Relaxed surfaces of AgScV2O7 (P21/c)

Miller indices refer to the conventional cell with roughly a = 8.1 Å, b = 10.3 Å, c = 8.8 Å, beta = 113.0°. A slab's termination, or an adsorbate's site, needn't be the most stable one. Unless it was free, the lattice is the bulk crystal's, which may come from another functional.

A (100) slab (8 Ag, 56 O, 8 Sc and 16 V atoms), relaxed in r2SCAN:
88
Lattice="8.7512 0 0 0 10.2822 0 0 0 29.3096" pbc="T T F"
O 5.775 0.378 7.573
O 1.399 4.763 7.573
O 1.61 7.553 8.023
O 5.986 7.87 8.023
O 3.81 5.83 8.366
V 2.128 5.981 8.447
V 6.504 9.443 8.447
O 8.185 9.593 8.366
Ag 5.729 2.251 8.49
Ag 1.353 2.89 8.49
Sc 5.617 6.247 9.161
Sc 1.242 9.176 9.161
O 1.269 1.047 9.588
O 5.645 4.094 9.588
O 7.581 6.23 9.911
O 3.205 9.194 9.911
O 1.582 5.76 10.158
O 5.957 9.664 10.158
V 0.182 6.578 10.828
O 4.891 7.173 10.781
O 0.516 8.25 10.781
V 4.557 8.845 10.828
V 0.957 1.559 11.217
V 5.333 3.582 11.217
O 4.849 1.985 11.322
O 0.473 3.156 11.322
O 8.383 0.555 11.88
O 4.008 4.587 11.88
O 2.31 1.331 12.167
O 6.685 3.81 12.167
O 8.714 6.081 12.463
O 4.339 9.342 12.463
Sc 4.137 1.042 13.069
Sc 8.512 4.099 13.069
V 7.813 0.784 13.542
V 3.437 4.357 13.542
O 6.15 0.979 13.639
O 1.774 4.162 13.639
Ag 5.097 7.513 13.788
Ag 0.721 7.91 13.788
O 8.567 2.2 14.114
O 4.192 2.941 14.114
O 3.836 5.685 14.523
O 8.211 9.739 14.523
O 2.978 0.544 14.787
O 7.354 4.598 14.787
O 6.998 7.342 15.196
O 2.623 8.082 15.196
Ag 1.718 2.372 15.522
Ag 6.093 2.769 15.522
O 0.665 6.12 15.67
O 5.04 9.303 15.67
V 7.752 5.925 15.768
V 3.377 9.498 15.768
Sc 2.678 6.183 16.24
Sc 7.053 9.24 16.24
O 6.851 0.94 16.846
O 2.475 4.201 16.846
O 4.504 6.472 17.142
O 0.129 8.951 17.142
O 7.182 5.696 17.429
O 2.807 9.728 17.429
O 1.966 7.126 17.988
O 6.341 8.297 17.988
V 5.857 6.7 18.093
V 1.482 8.723 18.093
V 6.633 1.437 18.481
O 1.923 2.032 18.528
O 6.299 3.109 18.528
V 2.257 3.704 18.481
O 5.232 0.619 19.152
O 0.857 4.523 19.152
O 7.984 1.088 19.399
O 3.609 4.053 19.399
O 5.545 6.188 19.721
O 1.169 9.235 19.721
Sc 1.197 1.106 20.148
Sc 5.572 4.035 20.148
Ag 1.085 7.392 20.819
Ag 5.461 8.031 20.819
O 3.005 0.689 20.944
V 4.686 0.84 20.862
V 0.31 4.301 20.862
O 7.38 4.452 20.944
O 5.204 2.412 21.286
O 0.828 2.729 21.286
O 1.039 5.519 21.737
O 5.415 9.904 21.737

A (100) slab with H2O added as an adsorbate (8 Ag, 2 H, 57 O, 8 Sc and 16 V atoms), relaxed in r2SCAN with the first 44 atoms held:
91
Lattice="8.7512 0 0 0 10.2822 0 0 0 29.3096" pbc="T T F"
O 5.775 0.378 6.323
O 1.399 4.763 6.323
O 1.61 7.553 6.773
O 5.986 7.87 6.773
O 3.81 5.83 7.116
O 8.185 9.593 7.116
Ag 5.729 2.251 7.24
Ag 1.353 2.89 7.24
V 2.128 5.981 7.197
V 6.504 9.443 7.197
Sc 5.617 6.247 7.911
Sc 1.242 9.176 7.911
O 1.269 1.047 8.338
O 5.645 4.094 8.338
O 7.581 6.23 8.661
O 3.205 9.194 8.661
O 1.582 5.76 8.908
O 5.957 9.664 8.908
O 4.891 7.173 9.531
O 0.516 8.25 9.531
V 0.182 6.578 9.578
V 4.557 8.845 9.578
V 0.957 1.559 9.967
V 5.333 3.582 9.967
O 4.849 1.985 10.072
O 0.473 3.156 10.072
O 8.383 0.555 10.63
O 4.008 4.587 10.63
O 2.31 1.331 10.917
O 6.685 3.81 10.917
O 8.714 6.081 11.213
O 4.339 9.342 11.213
Sc 4.137 1.042 11.819
Sc 8.512 4.099 11.819
V 7.813 0.784 12.292
V 3.437 4.357 12.292
O 6.15 0.979 12.389
O 1.774 4.162 12.389
Ag 5.097 7.513 12.538
Ag 0.721 7.91 12.538
O 8.567 2.2 12.864
O 4.192 2.941 12.864
O 3.836 5.685 13.273
O 8.211 9.739 13.273
O 2.979 0.535 13.536
O 7.34 4.606 13.521
O 2.626 8.074 13.94
O 7 7.357 13.957
Ag 1.711 2.354 14.257
Ag 6.104 2.757 14.28
O 0.66 6.114 14.415
O 5.05 9.305 14.406
V 7.745 5.929 14.508
V 3.386 9.488 14.51
Sc 2.673 6.17 14.978
Sc 7.05 9.275 15.012
O 2.478 4.177 15.568
O 6.803 0.976 15.651
O 4.489 6.473 15.891
O 0.138 8.988 15.899
O 7.171 5.677 16.165
O 2.833 9.7 16.18
O 1.94 7.109 16.724
O 6.346 8.283 16.727
V 5.853 6.687 16.832
V 1.493 8.716 16.834
O 1.919 1.979 17.241
V 2.268 3.648 17.191
V 6.612 1.459 17.306
O 6.284 3.111 17.447
O 0.85 4.455 17.874
O 5.222 0.61 17.975
O 3.618 3.98 18.104
O 7.983 1.063 18.186
O 5.538 6.191 18.462
O 1.208 9.218 18.474
Sc 1.198 1.07 18.874
Sc 5.517 4.101 19.096
Ag 1.242 7.343 19.528
V 0.354 4.281 19.592
Ag 5.379 7.99 19.606
O 2.984 0.737 19.744
V 4.676 0.818 19.679
O 7.441 4.522 19.755
O 0.813 2.708 20.027
O 5.248 2.357 20.146
O 1.293 5.439 20.408
H 3.209 5.079 20.538
O 5.339 9.844 20.556
O 4.147 4.881 20.746
H 4.106 4.202 21.43

A (100) slab (8 Ag, 56 O, 8 Sc and 16 V atoms), relaxed in HSE06+D4 with the first 44 atoms held:
88
Lattice="8.7512 0 0 0 10.2822 0 0 0 29.3096" pbc="T T F"
O 5.775 0.378 6.323
O 1.399 4.763 6.323
O 1.61 7.553 6.773
O 5.986 7.87 6.773
O 3.81 5.83 7.116
O 8.185 9.593 7.116
Ag 5.729 2.251 7.24
Ag 1.353 2.89 7.24
V 2.128 5.981 7.197
V 6.504 9.443 7.197
Sc 5.617 6.247 7.911
Sc 1.242 9.176 7.911
O 1.269 1.047 8.338
O 5.645 4.094 8.338
O 7.581 6.23 8.661
O 3.205 9.194 8.661
O 1.582 5.76 8.908
O 5.957 9.664 8.908
O 4.891 7.173 9.531
O 0.516 8.25 9.531
V 0.182 6.578 9.578
V 4.557 8.845 9.578
V 0.957 1.559 9.967
V 5.333 3.582 9.967
O 4.849 1.985 10.072
O 0.473 3.156 10.072
O 8.383 0.555 10.63
O 4.008 4.587 10.63
O 2.31 1.331 10.917
O 6.685 3.81 10.917
O 8.714 6.081 11.213
O 4.339 9.342 11.213
Sc 4.137 1.042 11.819
Sc 8.512 4.099 11.819
V 7.813 0.784 12.292
V 3.437 4.357 12.292
O 6.15 0.979 12.389
O 1.774 4.162 12.389
Ag 5.097 7.513 12.538
Ag 0.721 7.91 12.538
O 8.567 2.2 12.864
O 4.192 2.941 12.864
O 3.836 5.685 13.273
O 8.211 9.739 13.273
O 3.031 0.521 13.535
O 7.407 4.62 13.535
O 7.037 7.328 13.962
O 2.662 8.095 13.962
Ag 1.677 2.311 14.319
Ag 6.052 2.83 14.319
V 7.79 5.926 14.522
O 0.683 6.127 14.459
O 5.059 9.297 14.459
V 3.414 9.498 14.522
Sc 2.705 6.206 14.988
Sc 7.081 9.218 14.988
O 6.884 0.906 15.58
O 2.508 4.235 15.58
O 4.541 6.48 15.865
O 0.166 8.943 15.865
O 7.191 5.675 16.157
O 2.816 9.748 16.157
O 2.008 7.165 16.731
O 6.384 8.258 16.731
V 5.88 6.683 16.81
V 1.504 8.74 16.81
V 6.633 1.424 17.18
O 1.894 2.063 17.185
O 6.27 3.079 17.185
V 2.257 3.717 17.18
O 5.245 0.606 17.843
O 0.87 4.535 17.843
O 7.97 1.112 18.103
O 3.594 4.029 18.103
O 5.543 6.163 18.415
O 1.168 9.26 18.415
Sc 1.188 1.126 18.807
Sc 5.563 4.015 18.807
V 4.67 0.844 19.534
V 0.294 4.297 19.534
Ag 1.057 7.414 19.541
Ag 5.432 8.009 19.541
O 3 0.721 19.585
O 7.376 4.42 19.585
O 5.199 2.399 19.948
O 0.823 2.742 19.948
O 0.981 5.504 20.421
O 5.357 9.919 20.421

A (100) slab with H2O added as an adsorbate (8 Ag, 2 H, 57 O, 8 Sc and 16 V atoms), relaxed in HSE06+D4 with the first 44 atoms held:
91
Lattice="8.7512 0 0 0 10.2822 0 0 0 29.3096" pbc="T T F"
O 5.775 0.378 6.323
O 1.399 4.763 6.323
O 1.61 7.553 6.773
O 5.986 7.87 6.773
O 3.81 5.83 7.116
O 8.185 9.593 7.116
Ag 5.729 2.251 7.24
Ag 1.353 2.89 7.24
V 2.128 5.981 7.197
V 6.504 9.443 7.197
Sc 5.617 6.247 7.911
Sc 1.242 9.176 7.911
O 1.269 1.047 8.338
O 5.645 4.094 8.338
O 7.581 6.23 8.661
O 3.205 9.194 8.661
O 1.582 5.76 8.908
O 5.957 9.664 8.908
O 4.891 7.173 9.531
O 0.516 8.25 9.531
V 0.182 6.578 9.578
V 4.557 8.845 9.578
V 0.957 1.559 9.967
V 5.333 3.582 9.967
O 4.849 1.985 10.072
O 0.473 3.156 10.072
O 8.383 0.555 10.63
O 4.008 4.587 10.63
O 2.31 1.331 10.917
O 6.685 3.81 10.917
O 8.714 6.081 11.213
O 4.339 9.342 11.213
Sc 4.137 1.042 11.819
Sc 8.512 4.099 11.819
V 7.813 0.784 12.292
V 3.437 4.357 12.292
O 6.15 0.979 12.389
O 1.774 4.162 12.389
Ag 5.097 7.513 12.538
Ag 0.721 7.91 12.538
O 8.567 2.2 12.864
O 4.192 2.941 12.864
O 3.836 5.685 13.273
O 8.211 9.739 13.273
O 3.027 0.514 13.534
O 7.388 4.63 13.517
O 7.042 7.348 13.969
O 2.67 8.085 13.956
Ag 1.668 2.291 14.308
Ag 6.065 2.807 14.322
O 0.682 6.119 14.442
O 5.068 9.304 14.443
V 7.784 5.933 14.506
V 3.422 9.488 14.514
Sc 2.699 6.187 14.975
Sc 7.074 9.257 15.007
O 6.85 0.951 15.632
O 2.514 4.206 15.554
O 4.525 6.467 15.871
O 0.169 8.978 15.872
O 7.187 5.661 16.136
O 2.838 9.718 16.156
O 1.979 7.144 16.713
O 6.383 8.243 16.713
V 5.879 6.667 16.798
V 1.511 8.729 16.8
V 2.297 3.659 17.147
O 1.933 2.005 17.162
V 6.649 1.449 17.26
O 6.297 3.085 17.369
O 0.891 4.457 17.828
O 5.275 0.596 17.923
O 8.011 1.084 18.136
O 3.638 3.964 18.052
O 5.57 6.163 18.408
O 1.213 9.239 18.418
Sc 1.229 1.083 18.792
Sc 5.54 4.081 19.014
V 0.369 4.266 19.528
Ag 1.192 7.357 19.497
O 3.02 0.744 19.638
V 4.699 0.815 19.604
Ag 5.421 7.975 19.568
O 7.465 4.481 19.666
O 0.845 2.708 19.95
O 5.265 2.343 20.061
O 1.265 5.422 20.353
H 3.235 5.035 20.484
O 5.338 9.861 20.491
O 4.17 4.846 20.689
H 4.136 4.15 21.352
